Relaxed structures from a DFT study of a Si dangling bond (backed by two C and one N) near the interface of nitrided SiO2 on 4H-SiC(11-20)

They can include metastable forms and reference structures, such as a clean host or a free molecule. Learned potentials proposed many of the starting structures, and made any amorphous part.

A reaction's end (C68H4N12O60Si107, charge +1, net moment 1 μB), relaxed in r2SCAN:
251
Lattice="10.6618 0 0 0 10.0772 0 0.2082 1.0451 27.3764" pbc="T T T"
C 2.739 2.442 0.488
Si 0.892 2.975 0.607
Si 8.017 0.424 0.721
Si 9.88 5.389 0.685
Si 6.215 7.843 0.722
C 6.304 9.714 0.697
Si 2.642 9.814 0.657
Si 6.27 2.89 0.773
Si 4.617 5.346 0.785
Si 0.873 7.747 0.755
N 0.98 9.527 0.838
N 7.846 2.173 0.902
N 6.218 4.637 0.913
N 0.829 4.709 0.855
N 4.635 7.081 0.932
N 9.944 7.131 0.899
C 0.041 2.135 2.104
C 8.916 4.673 2.141
Si 0.065 0.242 2.17
Si 5.397 0.285 2.198
C 5.345 2.163 2.228
Si 3.599 2.789 2.202
Si 8.898 2.787 2.177
C 3.582 4.674 2.202
Si 1.806 5.284 2.212
Si 7.158 5.302 2.224
C 1.865 7.158 2.213
C 7.195 7.19 2.172
Si 3.653 7.716 2.249
Si 8.959 7.816 2.201
C 3.634 9.652 2.161
C 8.956 9.716 2.155
Si 2.704 0.24 3.734
Si 8.066 0.262 3.742
C 2.693 2.134 3.702
C 8.06 2.162 3.748
Si 0.915 2.764 3.716
C 0.928 4.653 3.745
Si 9.813 5.293 3.736
Si 6.295 7.814 3.75
C 0.934 9.7 3.73
C 6.279 9.706 3.728
Si 6.268 2.78 3.768
C 6.276 4.673 3.768
Si 4.49 5.282 3.776
C 4.514 7.182 3.792
C 9.825 7.197 3.752
Si 0.947 7.804 3.762
Si 0.052 0.252 5.288
Si 5.389 0.254 5.281
C 0.047 2.145 5.266
C 5.376 2.147 5.284
Si 3.596 2.763 5.279
Si 8.934 2.774 5.295
C 3.595 4.65 5.289
C 8.933 4.663 5.276
Si 1.818 5.282 5.293
Si 7.158 5.295 5.304
C 1.833 7.181 5.286
C 7.17 7.19 5.282
Si 3.609 7.808 5.312
Si 8.944 7.811 5.297
C 3.607 9.699 5.264
C 8.94 9.7 5.277
C 2.711 2.144 6.814
C 8.044 2.148 6.826
Si 0.935 2.768 6.821
Si 6.266 2.772 6.831
C 0.935 4.656 6.823
C 6.268 4.661 6.83
Si 4.491 5.287 6.836
Si 9.824 5.291 6.827
C 4.497 7.184 6.834
C 9.83 7.185 6.824
Si 0.943 7.807 6.83
Si 6.275 7.811 6.826
C 0.941 9.696 6.823
C 6.271 9.699 6.812
Si 2.715 10.328 6.825
Si 8.05 10.331 6.827
C 5.376 2.147 8.354
C 10.71 2.143 8.355
Si 3.6 2.769 8.37
Si 8.932 2.768 8.374
C 3.601 4.657 8.363
C 8.934 4.656 8.36
Si 1.825 5.287 8.367
Si 7.159 5.292 8.37
C 1.834 7.182 8.354
C 7.166 7.185 8.351
Si 3.609 7.808 8.376
Si 8.941 7.807 8.365
C 3.605 9.698 8.359
C 8.939 9.696 8.359
Si 5.383 10.331 8.357
Si 10.715 10.326 8.377
C 2.708 2.143 9.911
C 8.04 2.144 9.91
Si 0.929 2.762 9.908
Si 6.263 2.772 9.897
C 0.934 4.651 9.897
C 6.269 4.66 9.9
Si 4.494 5.29 9.904
Si 9.82 5.283 9.907
C 4.506 7.186 9.906
C 9.835 7.179 9.891
Si 0.951 7.803 9.898
Si 6.282 7.81 9.893
C 0.943 9.693 9.92
C 6.275 9.697 9.881
Si 2.719 10.325 9.915
Si 8.052 10.327 9.906
C 10.701 2.136 11.441
C 5.379 2.155 11.423
C 8.921 4.648 11.447
C 3.615 4.664 11.436
Si 1.83 5.275 11.434
Si 7.148 5.293 11.444
C 1.846 7.182 11.415
C 7.175 7.19 11.418
Si 8.961 7.807 11.432
C 8.937 9.698 11.442
Si 5.395 10.331 11.418
Si 3.59 2.772 11.461
Si 8.917 2.754 11.468
Si 3.627 7.806 11.456
C 3.608 9.703 11.456
Si 10.715 10.316 11.48
C 8.017 2.132 13.042
C 2.664 2.151 13.038
Si 0.889 2.728 13.014
Si 6.249 2.777 12.984
C 0.929 4.632 12.977
C 6.264 4.667 13.017
Si 4.479 5.296 13.002
Si 9.842 5.289 12.963
C 4.55 7.179 13.017
C 9.885 7.177 12.959
Si 0.992 7.795 12.977
Si 6.316 7.804 12.981
C 6.29 9.699 12.953
Si 2.703 10.343 13.009
Si 8.067 10.305 13.015
C 0.948 9.683 13.075
N 2.011 7.111 14.239
N 10.573 2.009 14.325
N 5.222 2.147 14.257
N 3.49 4.631 14.313
N 7.32 7.142 14.278
N 9.008 9.584 14.349
Si 1.88 5.376 14.414
Si 8.933 7.822 14.443
Si 5.344 10.461 14.376
Si 8.99 2.77 14.542
Si 3.642 2.878 14.472
C 8.997 4.673 14.547
Si 7.24 5.382 14.469
Si 3.587 7.827 14.485
C 3.647 9.692 14.485
Si 10.598 10.333 14.564
H 3.138 10.048 15.391
O 6.348 10.115 15.581
O 0.918 5.157 15.73
H 8.408 2.273 15.808
O 6.462 4.918 15.807
O 9.642 7.113 15.751
Si 9.979 5.502 15.92
O 4.181 7.316 15.908
O 3.143 2.519 15.996
O 0.448 9.889 16.073
O 4.16 4.674 17.131
Si 5.744 5.038 17.232
Si 6.399 10.004 17.163
Si 3.339 3.313 17.416
O 9.542 5.048 17.411
Si 4.645 7.583 17.431
O 5.14 9.109 17.627
O 7.778 9.314 17.577
Si 0.538 9.953 17.707
O 6.424 1.398 17.78
O 5.851 6.556 17.763
O 0.401 1.423 18.121
O 1.903 3.568 18.083
O 6.412 3.987 18.255
O 1.959 9.407 18.255
O 4.225 2.489 18.506
O 3.438 7.314 18.471
O 10.087 9.123 18.56
Si 5.834 2.551 18.714
Si 0.949 2.643 19.006
Si 9.879 4.999 18.989
Si 8.534 9.259 18.995
O 0.444 6.014 19.326
Si 2.746 8.488 19.335
O 10.322 3.512 19.444
O 7.902 8.001 19.788
O 8.624 5.466 19.912
O 8.271 10.565 19.931
O 3.934 9.315 20.054
O 6.306 2.307 20.227
O 1.824 2.136 20.268
O 1.795 7.888 20.505
Si 0.672 6.763 20.746
Si 8.446 6.845 20.76
Si 7.211 1.175 20.949
O 9.911 7.376 21.24
Si 4.565 9.763 21.462
O 6.152 10.116 21.451
Si 2.375 1.833 21.735
O 3.757 1.022 21.858
O 1.049 5.691 21.916
O 7.478 6.615 22.029
O 8.063 1.918 22.118
O 1.194 1.002 22.489
O 4.301 8.56 22.517
O 2.685 3.177 22.6
O 9.673 4.092 22.615
O 7 4.184 22.905
Si 8.324 3.246 23.009
Si 10.834 5.116 23.152
Si 6.846 5.758 23.256
O 5.308 6.263 23.511
Si 4.93 7.828 23.801
O 10.183 6.316 23.994
O 6.347 8.521 24.098
Si 1.073 10.852 24.078
Si 2.355 3.392 24.163
O 1.162 4.455 24.244
O 1.892 9.537 24.505
O 10.195 10.763 24.486
O 8.577 2.783 24.554
O 7.671 5.946 24.653
O 1.816 2.014 24.837
O 3.629 3.866 25.033
O 8.873 8.223 25.031
O 7.594 10.503 25.008
Si 9.074 6.621 25.102
O 3.944 8.073 25.083
Si 8.909 1.342 25.189
Si 7.43 8.919 25.195
Si 2.797 9.005 25.712
Si 4.107 4.207 26.522
O 9.486 6.102 26.588
O 6.922 8.41 26.643
O 3.419 10.27 26.637
O 9.174 1.342 26.783
O 5.596 3.571 26.801
O 4.188 5.807 26.773
O 1.806 8.271 26.765
H 5.98 11.1 27.175
H 2.872 2.476 27.362

A reaction's end (C68H4N12O60Si107, charge +1, net moment 1 μB), relaxed in r2SCAN:
251
Lattice="10.6618 0 0 0 10.0772 0 0.2082 1.0451 27.3764" pbc="T T T"
Si 2.631 0.175 0.586
C 2.72 2.135 0.557
Si 0.945 2.885 0.626
Si 8.013 0.406 0.716
Si 9.945 5.392 0.67
Si 6.194 7.822 0.701
C 6.299 9.695 0.697
Si 6.264 2.86 0.772
Si 4.583 5.293 0.767
Si 0.931 7.846 0.762
N 7.848 2.157 0.908
N 0.87 4.647 0.852
N 6.206 4.612 0.895
N 4.62 7.044 0.906
N 10.006 7.141 0.898
N 1.002 9.609 0.85
C 0.037 2.134 2.13
C 8.93 4.674 2.121
C 3.613 9.665 2.126
Si 0.07 0.245 2.162
Si 5.371 0.27 2.19
C 5.343 2.153 2.242
Si 3.576 2.75 2.192
Si 8.907 2.784 2.168
C 3.578 4.648 2.216
Si 1.814 5.279 2.195
Si 7.16 5.292 2.189
C 1.869 7.16 2.218
C 7.2 7.178 2.15
Si 3.64 7.76 2.199
Si 8.975 7.806 2.172
C 8.957 9.707 2.154
Si 2.716 0.225 3.702
Si 8.066 0.255 3.725
C 2.69 2.124 3.724
C 8.059 2.157 3.748
Si 0.911 2.758 3.714
C 0.93 4.65 3.747
Si 9.814 5.29 3.717
C 9.826 7.189 3.747
Si 0.954 7.8 3.748
Si 6.295 7.805 3.724
C 0.934 9.692 3.739
C 6.281 9.697 3.725
Si 6.263 2.774 3.756
C 6.281 4.667 3.757
Si 4.487 5.281 3.754
C 4.513 7.181 3.764
Si 0.058 0.246 5.278
Si 5.392 0.246 5.266
C 0.046 2.139 5.275
C 5.377 2.141 5.287
Si 3.591 2.757 5.27
Si 8.93 2.769 5.284
C 3.601 4.646 5.289
C 8.936 4.657 5.272
Si 1.818 5.279 5.28
Si 7.156 5.291 5.284
C 1.837 7.175 5.287
C 7.171 7.183 5.274
Si 3.618 7.803 5.286
Si 8.948 7.808 5.28
C 3.609 9.692 5.264
C 8.94 9.695 5.276
C 2.713 2.138 6.821
C 8.045 2.143 6.829
Si 0.93 2.763 6.816
Si 6.261 2.768 6.822
C 0.939 4.651 6.825
C 6.272 4.656 6.826
Si 4.488 5.283 6.824
Si 9.821 5.287 6.815
C 4.5 7.178 6.829
C 9.832 7.179 6.821
Si 0.95 7.803 6.821
Si 6.28 7.807 6.812
C 0.943 9.691 6.828
C 6.273 9.693 6.812
Si 2.722 10.323 6.813
Si 8.054 10.327 6.817
C 7.168 7.18 8.348
C 5.379 2.143 8.356
C 10.712 2.138 8.361
Si 3.596 2.765 8.367
Si 8.929 2.764 8.37
C 3.606 4.653 8.363
C 8.938 4.652 8.359
Si 1.822 5.283 8.362
Si 7.156 5.288 8.362
C 1.837 7.177 8.356
Si 3.616 7.805 8.368
Si 8.948 7.804 8.359
C 3.607 9.694 8.361
C 8.941 9.692 8.359
Si 5.388 10.327 8.352
Si 10.721 10.323 8.375
C 2.711 2.14 9.915
C 8.042 2.141 9.913
Si 0.927 2.759 9.909
Si 6.26 2.769 9.896
C 0.938 4.647 9.899
C 6.273 4.657 9.899
Si 4.493 5.287 9.902
Si 9.819 5.28 9.905
C 4.509 7.182 9.907
C 9.838 7.174 9.891
Si 0.957 7.8 9.899
Si 6.288 7.807 9.891
C 0.946 9.689 9.925
C 6.277 9.694 9.882
Si 2.724 10.322 9.916
Si 8.057 10.325 9.906
C 10.705 2.134 11.445
C 5.382 2.153 11.425
C 8.925 4.645 11.449
C 3.619 4.662 11.438
Si 1.83 5.272 11.437
Si 7.148 5.29 11.444
C 1.85 7.178 11.418
C 7.179 7.186 11.418
Si 8.967 7.804 11.434
C 8.942 9.695 11.443
Si 5.4 10.329 11.421
Si 3.589 2.77 11.465
Si 8.918 2.751 11.47
Si 3.632 7.804 11.458
C 3.611 9.7 11.459
Si 10.72 10.314 11.486
C 8.021 2.13 13.044
C 2.668 2.15 13.043
Si 0.891 2.726 13.02
Si 6.251 2.776 12.988
C 0.932 4.63 12.98
C 6.267 4.666 13.018
Si 4.481 5.295 13.005
Si 9.843 5.287 12.968
C 4.554 7.177 13.018
C 9.89 7.175 12.96
Si 0.997 7.794 12.983
Si 6.32 7.803 12.984
C 6.295 9.696 12.954
Si 2.708 10.343 13.016
Si 8.071 10.303 13.021
C 0.952 9.681 13.081
N 2.017 7.11 14.241
N 10.575 2.008 14.328
N 5.225 2.145 14.259
N 3.492 4.63 14.314
N 7.326 7.141 14.277
N 9.014 9.582 14.349
Si 1.883 5.375 14.421
Si 8.937 7.82 14.449
Si 5.351 10.459 14.383
Si 8.992 2.77 14.548
Si 3.645 2.878 14.481
Si 7.24 5.381 14.475
Si 3.592 7.826 14.491
C 3.652 9.691 14.488
C 8.998 4.672 14.55
Si 10.603 10.332 14.578
H 3.147 10.045 15.398
O 6.36 10.112 15.581
O 0.918 5.156 15.732
H 8.408 2.267 15.809
O 6.453 4.927 15.807
O 9.648 7.112 15.751
Si 9.979 5.501 15.93
O 4.189 7.316 15.906
O 3.142 2.522 16.001
O 0.448 9.89 16.082
O 4.152 4.679 17.127
Si 5.735 5.045 17.237
Si 6.401 10.013 17.168
Si 3.333 3.318 17.425
O 9.531 5.049 17.413
Si 4.641 7.593 17.436
O 5.136 9.119 17.616
O 7.78 9.331 17.588
Si 0.535 9.967 17.723
O 6.413 1.414 17.765
O 5.844 6.563 17.765
O 0.386 1.442 18.113
O 1.895 3.574 18.083
O 6.408 3.994 18.252
O 1.962 9.435 18.265
O 4.221 2.498 18.512
O 3.423 7.33 18.46
O 10.084 9.135 18.57
Si 5.831 2.559 18.719
Si 0.937 2.654 19.013
Si 9.865 5.014 18.998
Si 8.53 9.271 19.015
O 0.427 6.036 19.314
Si 2.746 8.503 19.343
O 10.312 3.527 19.444
O 7.887 8.011 19.792
O 8.608 5.48 19.914
O 8.268 10.579 19.945
O 3.949 9.302 20.062
O 6.309 2.318 20.225
O 1.808 2.139 20.268
O 1.781 7.905 20.497
Si 0.657 6.781 20.741
Si 8.427 6.856 20.773
Si 7.209 1.194 20.968
O 9.896 7.394 21.233
Si 4.562 9.772 21.477
O 6.148 10.137 21.461
Si 2.348 1.823 21.743
O 3.745 1.034 21.837
O 1.039 5.704 21.895
O 7.459 6.624 22.036
O 8.057 1.951 22.125
O 1.175 0.961 22.468
O 4.298 8.581 22.54
O 2.64 3.16 22.616
O 9.684 4.109 22.639
O 7.003 4.212 22.939
Si 8.328 3.272 23.034
Si 0.182 5.148 23.157
Si 6.836 5.788 23.291
O 5.301 6.3 23.56
Si 4.941 7.877 23.838
O 10.179 6.359 23.97
O 6.393 8.531 24.055
Si 1.024 10.835 24.063
Si 2.313 3.385 24.183
O 1.202 4.537 24.246
O 10.137 10.71 24.44
O 1.911 9.578 24.521
O 8.59 2.788 24.568
O 7.685 5.979 24.67
O 1.653 2.05 24.817
O 8.889 8.256 25.049
O 7.561 10.523 25.025
O 3.601 3.741 25.08
Si 9.094 6.655 25.105
O 4.015 8.216 25.141
Si 8.899 1.332 25.188
Si 7.434 8.932 25.191
Si 2.854 9.167 25.762
Si 4.042 3.997 26.604
O 9.531 6.122 26.577
O 6.909 8.397 26.622
O 3.394 10.488 26.614
O 9.176 1.323 26.78
O 5.593 3.478 26.827
H 0.403 3.617 26.773
O 4.106 5.624 26.841
O 1.892 8.367 26.796
H 5.971 11.084 27.179

A reaction's end (C68H4N12O60Si107, charge +1, net moment 1 μB), relaxed in r2SCAN:
251
Lattice="10.6618 0 0 0 10.0772 0 0.2082 1.0451 27.3764" pbc="T T T"
Si 0.957 2.902 0.397
C 2.716 2.118 0.531
Si 2.629 0.149 0.571
Si 7.987 0.39 0.696
Si 9.929 5.38 0.663
Si 0.933 7.811 0.745
Si 6.181 7.811 0.696
C 6.278 9.683 0.688
Si 6.226 2.854 0.759
N 0.858 4.626 0.847
Si 4.573 5.288 0.761
N 1.004 9.568 0.819
N 7.792 2.142 0.874
N 6.192 4.604 0.889
N 4.607 7.035 0.904
N 10.001 7.123 0.887
C 10.569 2.063 1.802
Si 0.058 0.198 2.109
Si 8.836 2.783 2.106
C 8.923 4.665 2.114
C 7.191 7.17 2.143
C 3.602 9.664 2.123
C 8.944 9.692 2.133
Si 5.363 0.262 2.19
C 5.323 2.147 2.237
Si 3.565 2.754 2.181
C 3.573 4.641 2.213
Si 1.821 5.266 2.184
Si 7.146 5.288 2.187
C 1.862 7.144 2.215
Si 3.635 7.751 2.204
Si 8.965 7.791 2.163
H 0.511 2.753 2.43
Si 2.714 0.212 3.709
Si 8.067 0.247 3.719
C 2.713 2.123 3.743
C 8.073 2.154 3.725
Si 9.797 5.286 3.726
C 9.822 7.185 3.739
Si 0.945 7.801 3.74
Si 6.293 7.803 3.726
C 0.923 9.715 3.714
C 6.281 9.697 3.719
Si 6.265 2.772 3.75
C 0.937 4.668 3.765
C 6.279 4.664 3.754
Si 4.491 5.282 3.759
C 4.509 7.182 3.762
Si 1.086 2.866 4.053
Si 0.058 0.231 5.283
Si 5.397 0.242 5.271
C 5.398 2.14 5.288
C 10.7 2.134 5.319
Si 3.64 2.767 5.313
Si 8.919 2.777 5.284
C 3.607 4.655 5.296
C 8.934 4.659 5.273
Si 1.843 5.318 5.322
Si 7.155 5.293 5.291
C 1.836 7.199 5.285
C 7.17 7.186 5.271
Si 3.624 7.809 5.293
Si 8.945 7.806 5.283
C 3.611 9.697 5.261
C 8.943 9.7 5.268
C 2.722 2.144 6.83
C 8.053 2.146 6.824
Si 6.277 2.772 6.835
C 0.943 4.661 6.833
C 6.276 4.66 6.828
Si 4.502 5.292 6.841
Si 9.825 5.293 6.826
C 4.502 7.186 6.829
C 9.833 7.185 6.818
Si 0.946 7.81 6.832
Si 6.281 7.809 6.818
C 0.946 9.698 6.824
C 6.277 9.697 6.81
Si 2.725 10.322 6.823
Si 8.054 10.327 6.82
Si 0.95 2.775 6.882
C 7.171 7.185 8.347
C 5.385 2.147 8.357
C 10.712 2.14 8.38
Si 3.612 2.771 8.385
Si 8.934 2.769 8.378
C 3.608 4.66 8.367
C 8.94 4.657 8.36
Si 1.834 5.293 8.38
Si 7.165 5.293 8.369
C 1.839 7.186 8.356
Si 3.616 7.81 8.374
Si 8.946 7.807 8.362
C 3.611 9.699 8.36
C 8.944 9.697 8.356
Si 5.39 10.329 8.356
Si 10.72 10.322 8.381
C 2.715 2.145 9.919
C 8.045 2.145 9.912
Si 0.936 2.765 9.927
Si 6.269 2.773 9.902
C 0.94 4.653 9.904
C 6.276 4.662 9.9
Si 4.502 5.292 9.909
Si 9.825 5.285 9.91
C 4.511 7.189 9.906
C 9.84 7.18 9.889
Si 0.956 7.804 9.901
Si 6.288 7.811 9.892
C 0.949 9.694 9.924
C 6.28 9.698 9.881
Si 2.725 10.325 9.918
Si 8.057 10.327 9.906
C 5.385 2.157 11.426
C 8.926 4.649 11.449
C 3.621 4.666 11.44
Si 1.836 5.277 11.442
Si 7.153 5.296 11.446
C 1.851 7.184 11.418
C 7.18 7.192 11.417
Si 8.966 7.809 11.433
C 8.943 9.7 11.442
Si 5.401 10.332 11.42
C 10.706 2.137 11.45
Si 3.596 2.774 11.469
Si 8.922 2.756 11.472
Si 3.632 7.808 11.457
C 3.614 9.705 11.458
Si 10.72 10.317 11.485
C 8.022 2.134 13.044
C 2.67 2.153 13.044
Si 0.894 2.73 13.024
Si 6.254 2.78 12.988
C 0.933 4.634 12.982
C 6.268 4.67 13.019
Si 4.484 5.299 13.007
Si 9.846 5.292 12.967
C 4.555 7.181 13.017
C 9.89 7.179 12.96
Si 0.997 7.797 12.98
Si 6.321 7.806 12.982
C 6.295 9.701 12.954
Si 2.708 10.346 13.014
Si 8.071 10.307 13.017
C 0.953 9.685 13.079
N 2.016 7.114 14.24
N 10.576 2.011 14.331
N 5.227 2.15 14.259
N 3.494 4.633 14.316
N 7.325 7.145 14.277
N 9.012 9.586 14.348
Si 1.884 5.379 14.421
Si 8.937 7.825 14.445
Si 5.35 10.463 14.379
Si 8.993 2.773 14.547
Si 3.647 2.881 14.48
C 8.999 4.676 14.549
Si 7.242 5.386 14.473
Si 3.592 7.829 14.487
C 3.652 9.694 14.487
Si 10.601 10.334 14.571
H 3.143 10.05 15.393
O 6.355 10.117 15.582
O 0.919 5.161 15.734
H 8.408 2.276 15.81
O 6.456 4.93 15.808
O 9.646 7.116 15.751
Si 9.979 5.505 15.925
O 4.188 7.317 15.905
O 3.145 2.522 16.001
O 0.447 9.887 16.076
O 4.154 4.678 17.131
Si 5.737 5.045 17.235
Si 6.398 10.011 17.166
Si 3.335 3.317 17.424
O 9.533 5.05 17.41
Si 4.64 7.591 17.433
O 5.136 9.117 17.621
O 7.776 9.323 17.584
Si 0.531 9.963 17.713
O 6.418 1.407 17.777
O 5.842 6.562 17.769
O 0.378 1.437 18.107
O 1.897 3.568 18.085
O 6.41 3.993 18.251
O 1.957 9.433 18.262
O 4.223 2.496 18.513
O 3.422 7.329 18.46
O 10.082 9.13 18.566
Si 5.832 2.559 18.717
Si 0.934 2.646 19.005
Si 9.868 5.009 18.991
Si 8.528 9.266 19.006
O 0.43 6.031 19.314
Si 2.741 8.502 19.336
O 10.315 3.523 19.444
O 7.888 8.008 19.791
O 8.612 5.474 19.912
O 8.266 10.573 19.939
O 3.94 9.31 20.057
O 6.308 2.32 20.227
O 1.8 2.118 20.261
O 1.782 7.903 20.497
Si 0.659 6.778 20.737
Si 8.431 6.851 20.767
Si 7.207 1.188 20.957
O 9.898 7.387 21.234
Si 4.559 9.77 21.469
O 6.144 10.134 21.456
Si 2.339 1.808 21.734
O 3.739 1.027 21.848
O 1.041 5.701 21.896
O 7.463 6.615 22.032
O 8.06 1.938 22.119
O 1.169 0.946 22.467
O 4.299 8.572 22.528
O 2.618 3.151 22.606
O 9.68 4.103 22.632
O 7 4.199 22.93
Si 8.326 3.261 23.021
Si 0.177 5.142 23.149
Si 6.835 5.776 23.278
O 5.3 6.287 23.548
Si 4.942 7.864 23.822
O 10.175 6.352 23.966
O 6.394 8.517 24.047
Si 1.019 10.821 24.06
Si 2.296 3.373 24.171
O 1.187 4.526 24.247
O 10.133 10.694 24.442
O 1.903 9.563 24.523
O 8.587 2.776 24.557
O 7.679 5.964 24.664
O 1.646 2.038 24.817
O 7.558 10.509 25.028
O 3.59 3.736 25.06
Si 9.087 6.638 25.099
O 4.015 8.196 25.126
O 8.883 8.24 25.062
Si 8.893 1.323 25.178
Si 7.428 8.918 25.189
Si 2.854 9.141 25.751
Si 4.039 3.989 26.579
O 9.529 6.092 26.569
O 6.892 8.384 26.617
O 3.398 10.459 26.607
O 9.169 1.327 26.773
O 5.582 3.47 26.802
O 4.091 5.613 26.838
O 1.901 8.327 26.786
H 5.945 11.07 27.173
